Relaxed surfaces of CaTiNiPtBi2 (I212121)

Miller indices refer to the conventional cell with roughly a = 6.4 Å, b = 6.4 Å, c = 12.9 Å. A slab's termination, or an adsorbate's site, needn't be the most stable one. Unless it was free, the lattice is the bulk crystal's, which may come from another functional.

A (011) slab (16 Bi, 8 Ca, 8 Ni, 8 Pt and 8 Ti atoms), relaxed in r2SCAN:
48
Lattice="6.3931 0 0 0 14.3935 0 0 0 26.4006" pbc="T T F"
Ca 6.332 7.408 8.047
Bi 3.172 7.735 8.23
Bi 6.312 1.072 8.308
Ca 1.951 12.97 8.411
Bi 6.27 10.506 9.104
Pt 5.087 13.02 9.175
Bi 3.254 3.276 9.307
Pt 1.677 5.5 9.329
Ni 2.323 9.764 9.691
Ti 0.138 3.526 9.867
Ni 4.557 8.667 10.344
Ni 1.452 1.468 10.421
Ti 3.857 11.132 10.465
Ti 3.223 6.595 11.066
Ti 0.04 13.919 11.064
Bi 3.282 14.063 11.089
Bi 0 6.73 11.156
Pt 1.533 11.794 11.33
Pt 4.751 4.512 11.453
Bi 6.376 2.181 12.525
Ca 3.154 2.401 12.525
Ca 6.38 9.572 12.488
Bi 3.197 9.305 12.607
Ni 4.931 0.139 13.172
Ni 1.735 7.278 13.229
Bi 0 12.505 13.793
Ca 6.351 5.016 13.875
Bi 3.18 5.236 13.876
Ca 3.184 12.238 13.913
Pt 1.554 2.904 14.948
Pt 4.729 10.016 15.071
Bi 3.196 0.687 15.244
Ti 0.026 0.822 15.334
Bi 0.086 7.747 15.312
Ti 3.237 7.892 15.337
Ti 0.66 10.679 15.935
Ni 4.648 5.949 15.98
Ni 1.36 13.144 16.057
Ti 3.334 3.891 16.534
Ni 5.52 12.046 16.71
Pt 4.873 1.916 17.071
Bi 0.058 4.141 17.094
Pt 1.89 8.79 17.225
Bi 3.074 11.304 17.297
Ca 5.148 8.84 17.99
Bi 3.115 6.345 18.093
Bi 6.368 14.076 18.171
Ca 3.135 0.009 18.353

A (011) slab (8 Bi, 4 Ca, 4 Ni, 4 Pt and 4 Ti atoms), relaxed in r2SCAN with the first 9 atoms held:
24
Lattice="6.3931 0 0 -3.1965 7.1967 0 0 0 25.7334" pbc="T T F"
Ti 3.197 6.563 11.071
Bi 0 6.753 11.164
Pt -1.598 4.541 11.503
Bi 0 2.185 12.453
Ca 3.197 2.348 12.533
Ni 4.997 0.11 13.2
Ca 0 5.069 13.867
Bi 3.197 5.232 13.948
Pt 1.598 2.876 14.897
Ca 3.308 0.537 8.064
Ni -1.049 2.778 8.126
Bi 0.197 0.542 8.154
Pt 1.657 5.651 9.289
Bi 3.215 3.462 9.413
Ti 0.093 3.565 9.806
Ni 1.439 1.424 10.373
Bi 3.191 0.654 15.257
Ti 0.03 0.826 15.334
Ni -1.729 5.895 16.002
Ti 3.337 3.852 16.57
Bi 0.047 3.943 17.015
Pt 4.843 1.766 17.105
Bi 3.186 6.569 18.063
Ca -0.018 6.826 18.313

A (101) slab (16 Bi, 8 Ca, 8 Ni, 8 Pt and 8 Ti atoms), relaxed in r2SCAN:
48
Lattice="6.3378 0 0 0 14.4179 0 0 0 26.4804" pbc="T T F"
Bi 4.863 4.997 7.878
Ca 1.703 4.224 8.106
Ca 3.712 13.123 8.267
Pt 4.06 2.37 8.366
Bi 1.075 11.301 8.395
Ni 3.314 6.666 9.284
Ni 0.181 13.58 9.448
Bi 1.751 1.206 9.522
Bi 4.826 8.758 9.495
Ti 1.623 8.725 9.89
Ti 5.022 1.174 10.166
Pt 5.995 3.634 10.159
Pt 2.997 10.869 10.407
Bi 1.549 5.813 10.938
Ti 4.754 5.824 10.938
Ti 1.627 12.916 11.226
Bi 4.815 12.853 11.262
Ni 0.046 7.87 11.567
Ni 3.204 0.475 11.706
Ca 1.588 2.856 12.277
Ca 4.796 10.015 12.538
Bi 4.775 2.656 12.606
Bi 1.651 9.898 12.664
Pt 3.434 5.009 13.046
Pt 0.265 12.122 13.434
Bi 4.82 7.232 13.816
Bi 1.606 0.056 13.874
Ca 1.627 7.116 13.942
Ca 4.757 14.274 14.204
Ni 0.035 2.237 14.775
Ni 3.214 9.261 14.913
Bi 1.647 4.278 15.218
Ti 4.795 4.214 15.254
Ti 1.585 11.307 15.542
Bi 4.718 11.318 15.543
Pt 6.166 6.262 16.073
Ti 1.853 1.539 16.315
Pt 2.826 13.496 16.321
Ti 4.792 8.406 16.59
Bi 4.92 1.506 16.958
Ni 3.35 3.55 17.032
Bi 1.657 8.372 16.985
Ni 0.145 10.465 17.196
Pt 0.891 0.343 18.114
Bi 4.244 5.83 18.086
Ca 0.543 4.008 18.214
Ca 4.871 12.906 18.374
Bi 1.694 12.133 18.602

A (001) slab (8 Bi, 4 Ca, 4 Ni, 4 Pt and 4 Ti atoms), relaxed in r2SCAN:
24
Lattice="6.3378 0 0 0 6.3931 0 0 0 27.943" pbc="T T F"
Ni 6.082 4.369 8.12
Bi 4.685 0.046 8.76
Bi 1.768 3.076 8.945
Ca 1.586 6.349 9.074
Ti 4.762 3.225 9.387
Pt 6.064 1.502 10.791
Pt 3.487 4.891 10.821
Ca 1.593 3.202 12.197
Bi 1.603 0.004 12.42
Ti 4.774 0.009 12.405
Bi 4.771 3.19 12.616
Ni 3.19 1.411 13.969
Ni 0.021 4.982 13.974
Bi 1.602 3.203 15.327
Ti 1.605 6.385 15.538
Bi 4.772 6.389 15.523
Ca 4.761 3.191 15.746
Pt 0.319 1.502 17.122
Pt 2.895 4.891 17.152
Ti 1.593 3.168 18.556
Ca 4.755 0.044 18.87
Bi 4.937 3.317 18.998
Bi 1.516 6.347 19.183
Ni 2.913 2.024 19.823

A (102) slab (20 Bi, 10 Ca, 10 Ni, 10 Pt and 10 Ti atoms), relaxed in r2SCAN:
60
Lattice="6.3378 0 0 0 18.1794 0 0 0 24.4211" pbc="T T F"
Bi 4.724 1.634 7.292
Bi 4.819 10.173 7.324
Bi 4.88 5.698 7.513
Ca 1.781 14.912 7.487
Ca 1.562 1.176 7.574
Bi 4.947 14.72 7.625
Pt 2.967 7.955 7.81
Ni 3.039 12.06 7.816
Pt 3.734 17.254 7.847
Ti 1.609 5.726 8.032
Ti 1.697 10.182 7.957
Ni 3.261 3.738 8.081
Pt 5.958 1.112 9.83
Ni 0.012 5.587 9.83
Bi 1.454 12.703 9.802
Bi 1.49 3.425 9.912
Ti 4.698 3.439 9.927
Ca 4.73 8.014 9.888
Ca 4.654 12.431 9.893
Bi 1.517 17.008 9.928
Pt 0.259 10.216 10.036
Ti 4.701 16.929 10.007
Ni 6.317 14.913 10.08
Bi 1.544 7.807 10.161
Ni 3.107 16.837 12.045
Ca 1.517 1.157 12.084
Bi 4.697 5.806 12.119
Bi 4.707 14.74 12.148
Ti 1.554 14.753 12.143
Pt 3.397 3.372 12.211
Pt 2.838 12.462 12.211
Bi 4.697 0.939 12.302
Ca 1.517 5.587 12.337
Ti 1.554 10.171 12.278
Bi 4.707 10.184 12.273
Ni 3.107 8.087 12.376
Ni 6.317 10.011 14.341
Bi 1.544 17.117 14.26
Ti 4.701 7.995 14.414
Pt 0.259 14.708 14.385
Bi 1.49 3.319 14.509
Ti 4.698 3.305 14.494
Bi 1.517 7.916 14.493
Ca 4.654 12.493 14.528
Ca 4.73 16.91 14.533
Ni 0.012 1.157 14.591
Pt 5.958 5.633 14.591
Bi 1.454 12.221 14.619
Ni 3.261 3.007 16.34
Ti 1.609 1.018 16.39
Ti 1.697 14.742 16.465
Pt 3.734 7.67 16.574
Ni 3.039 12.864 16.605
Pt 2.967 16.969 16.611
Ca 1.562 5.569 16.847
Bi 4.947 10.204 16.796
Bi 4.88 1.046 16.908
Ca 1.781 10.012 16.934
Bi 4.724 5.111 17.129
Bi 4.819 14.751 17.097
